Relaxed structures: MgAgCl3

Films of MgAgCl3 with (11-20) faces were cut to different thicknesses. Each has the bulk's composition, and bare surfaces. Indices refer to the conventional cell of the ordered crystal (R-3). The in-plane lattice was held at the bulk's, and all atoms relaxed.

MgAgCl3 (R-3), relaxed in r2SCAN+D4:
{"group": "R-3", "cell": {"a": 6.5, "c": 18.034}, "sites": [["Ag", "6c", 0, 0, 0.1368], ["Cl", "18f", 0.0076, 0.3734, 0.9211], ["Mg", "6c", 0, 0, 0.3378]]}

The (11-20) surface of MgAgCl3 (R-3), 6.5 Å film, relaxed in r2SCAN:
20
Lattice="9.6658 -0.091 0 -0.7986 7.0896 0 0 0 18.7304" pbc="T T F"
Cl 2.842 2.514 6.331
Cl 8.907 1.158 6.791
Cl 5.144 6.448 6.794
Ag 5.263 1.811 7.52
Ag 3.8 4.424 7.67
Mg 1.425 1.238 7.842
Mg 7.255 6.306 7.95
Cl 6.747 3.74 8.476
Cl -0.038 5.985 8.451
Cl 3.519 0.683 9.162
Cl 0.915 2.816 9.569
Cl 3.673 4.604 10.279
Cl 6.554 6.758 10.254
Mg 6.045 4.192 10.78
Mg 3.008 2.261 10.889
Ag -0.165 6.164 11.06
Ag 8.836 1.598 11.211
Cl 5.193 2.25 11.94
Cl 8.157 4.05 11.937
Cl 1.592 0.985 12.399

The (11-20) surface of MgAgCl3 (R-3), 6.5 Å film, relaxed in PBEsol:
20
Lattice="9.5471 -0.0002 0 -0.7234 6.9645 0 0 0 18.7304" pbc="T T F"
Cl 2.869 2.566 6.356
Cl 8.875 1.185 6.719
Cl 5.156 6.443 6.793
Ag 5.215 1.875 7.568
Ag 3.886 4.428 7.629
Mg 1.457 1.238 7.848
Mg 7.253 6.291 7.971
Cl 6.746 3.712 8.468
Cl 0.046 5.889 8.55
Cl 3.529 0.699 9.153
Cl 0.883 2.783 9.578
Cl 3.642 4.557 10.181
Cl 6.489 6.734 10.262
Mg 5.982 4.155 10.759
Mg 2.955 2.244 10.882
Ag -0.197 6.019 11.101
Ag 8.744 1.607 11.163
Cl 8.079 4.003 11.938
Cl 5.083 2.297 12.012
Cl 1.543 0.916 12.375

The (11-20) surface of MgAgCl3 (R-3), 6.5 Å film, relaxed in r2SCAN+D4:
20
Lattice="9.6166 -0.0684 0 -0.7784 7.0442 0 0 0 18.7304" pbc="T T F"
Cl 2.82 2.56 6.357
Cl 8.829 1.22 6.823
Cl 5.111 6.423 6.788
Ag 5.233 1.833 7.53
Mg 1.41 1.255 7.836
Ag 3.738 4.457 7.754
Mg 7.219 6.286 7.938
Cl -0.014 5.933 8.376
Cl 6.719 3.735 8.488
Cl 3.496 0.667 9.148
Cl 0.923 2.82 9.582
Cl 6.538 6.729 10.242
Cl 3.655 4.599 10.354
Mg 6.038 4.177 10.793
Mg 3.01 2.233 10.894
Ag -0.098 6.075 10.977
Ag 8.802 1.586 11.2
Cl 5.207 2.2 11.908
Cl 8.147 4.04 11.942
Cl 1.599 0.928 12.373

The (11-20) surface of MgAgCl3 (R-3), 6.5 Å film, relaxed in HSE06:
20
Lattice="9.7388 -0.1117 0 -0.8193 7.1516 0 0 0 18.7304" pbc="T T F"
Cl 2.868 2.567 6.347
Cl 9.054 1.087 6.749
Cl 5.249 6.528 6.765
Ag 5.294 1.805 7.413
Ag 3.795 4.573 7.587
Mg 1.458 1.248 7.852
Mg 7.34 6.346 7.971
Cl 6.752 3.784 8.456
Cl -0.039 6.058 8.507
Cl 3.555 0.721 9.142
Cl 0.904 2.799 9.588
Cl 3.679 4.614 10.223
Cl 6.627 6.776 10.275
Mg 6.039 4.214 10.759
Mg 3.002 2.272 10.878
Ag -0.155 6.098 11.143
Ag 8.905 1.603 11.318
Cl 5.144 2.321 11.981
Cl 8.131 4.032 11.966
Cl 1.592 0.953 12.384

The (11-20) surface of MgAgCl3 (R-3), 9.7 Å film, relaxed in r2SCAN:
30
Lattice="9.6658 -0.091 0 -0.7986 7.0896 0 0 0 21.9754" pbc="T T F"
Cl 2.364 2.84 6.323
Cl 5.247 6.35 6.582
Cl 8.72 1.392 6.956
Ag 4.038 4.253 7.447
Ag 5.811 1.636 7.821
Mg 7.304 6.295 7.814
Mg 1.32 1.421 7.877
Cl 0.047 6.047 8.071
Cl 6.723 3.922 8.7
Cl 3.567 0.999 8.993
Cl 7.225 -0.057 9.941
Cl 0.702 2.451 10.048
Cl 3.477 4.544 10.103
Ag 0.712 5.196 10.427
Mg 5.828 4.768 10.927
Mg 3.039 2.23 11.049
Ag 8.155 1.803 11.549
Cl 5.39 2.455 11.873
Cl 8.165 4.548 11.928
Cl 1.642 7.056 12.034
Cl 5.3 6 12.982
Cl 2.144 3.077 13.275
Cl 8.821 0.952 13.904
Mg 7.547 5.578 14.099
Mg 1.564 0.704 14.162
Ag 3.056 5.363 14.155
Ag 4.829 2.745 14.529
Cl 0.147 5.606 15.019
Cl 3.62 0.649 15.393
Cl 6.503 4.159 15.653

The (11-20) surface of MgAgCl3 (R-3), 9.7 Å film, relaxed in PBEsol:
30
Lattice="9.5471 -0.0002 0 -0.7234 6.9645 0 0 0 21.9754" pbc="T T F"
Cl 2.494 2.839 6.37
Cl 5.215 6.379 6.624
Cl 8.705 1.486 6.905
Ag 4.134 4.229 7.488
Mg 7.3 6.319 7.802
Mg 1.372 1.428 7.896
Ag 5.672 1.705 7.855
Cl 0.137 5.925 8.107
Cl 6.678 3.904 8.662
Cl 3.545 0.952 9.055
Cl 7.155 0.049 9.937
Cl 0.706 2.45 10.068
Cl 3.461 4.504 10.082
Ag 0.711 5.143 10.445
Mg 5.8 4.739 10.901
Mg 3.024 2.225 11.075
Ag 8.112 1.821 11.53
Cl 5.362 2.46 11.894
Cl 8.117 4.515 11.907
Cl 1.669 6.916 12.038
Cl 5.279 6.013 12.921
Cl 2.146 3.06 13.313
Cl 8.686 1.04 13.868
Ag 3.151 5.26 14.12
Mg 7.452 5.536 14.079
Mg 1.523 0.645 14.173
Ag 4.69 2.735 14.487
Cl 0.119 5.478 15.071
Cl 3.609 0.585 15.352
Cl 6.329 4.125 15.606

The (11-20) surface of MgAgCl3 (R-3), 9.7 Å film, relaxed in r2SCAN+D4:
30
Lattice="9.6166 -0.0684 0 -0.7784 7.0442 0 0 0 21.9754" pbc="T T F"
Cl 2.343 2.821 6.324
Cl 5.222 6.296 6.595
Cl 8.661 1.392 6.956
Ag 3.996 4.232 7.476
Ag 5.788 1.634 7.841
Mg 7.28 6.246 7.817
Mg 1.309 1.398 7.872
Cl 0.073 5.981 8.053
Cl 6.726 3.897 8.732
Cl 3.552 0.982 8.996
Cl 7.193 -0.04 9.943
Cl 0.693 2.432 10.034
Cl 3.467 4.533 10.108
Ag 0.708 5.171 10.426
Mg 5.816 4.754 10.934
Mg 3.022 2.221 11.041
Ag 8.131 1.805 11.55
Cl 5.371 2.443 11.868
Cl 8.145 4.544 11.942
Cl 1.645 7.015 12.033
Cl 5.286 5.993 12.979
Cl 2.112 3.079 13.244
Cl 8.765 0.995 13.922
Ag 3.05 5.341 14.134
Mg 7.529 5.578 14.103
Mg 1.559 0.73 14.158
Ag 4.842 2.744 14.499
Cl 0.178 5.584 15.02
Cl 3.616 0.68 15.381
Cl 6.495 4.155 15.651

The (11-20) surface of MgAgCl3 (R-3), 13.0 Å film, relaxed in r2SCAN+D4:
40
Lattice="9.6166 -0.0684 0 -0.7784 7.0442 0 0 0 25.2204" pbc="T T F"
Cl 2.303 2.762 6.236
Cl 5.165 6.246 6.638
Cl 8.576 1.345 6.962
Ag 3.849 4.227 7.469
Mg 1.256 1.395 7.825
Ag 5.737 1.642 7.837
Mg 7.215 6.211 7.88
Cl 0.016 6.011 8.183
Cl 6.727 3.88 8.798
Cl 3.496 1.027 8.987
Cl 0.688 2.596 9.883
Cl 7.069 -0.044 9.983
Cl 3.458 4.635 10.076
Ag 0.738 5.37 10.619
Mg 2.946 2.318 11
Mg 5.77 4.797 10.989
Ag 8.084 2.062 11.159
Cl 5.31 2.48 11.776
Cl 8.101 4.66 12.009
Cl 2.462 0.159 12.182
Cl 1.957 3.329 13.039
Cl 5.156 5.803 13.212
Cl 8.726 0.94 13.444
Ag 5.952 1.357 14.061
Mg 1.473 1.17 14.221
Mg 7.487 5.666 14.232
Ag 2.903 5.162 14.602
Cl 0.183 5.897 15.144
Cl 6.967 3.463 15.237
Cl 3.731 0.891 15.338
Cl 0.923 2.461 16.234
Cl 6.531 6.584 16.423
Cl 3.625 4.521 17.037
Mg 6.043 4.252 17.34
Ag 8.299 1.777 17.384
Mg 3.163 2.093 17.395
Ag -0.209 6.305 17.751
Cl 5.46 2.074 18.259
Cl 8.092 4.218 18.583
Cl 2.116 0.726 18.984
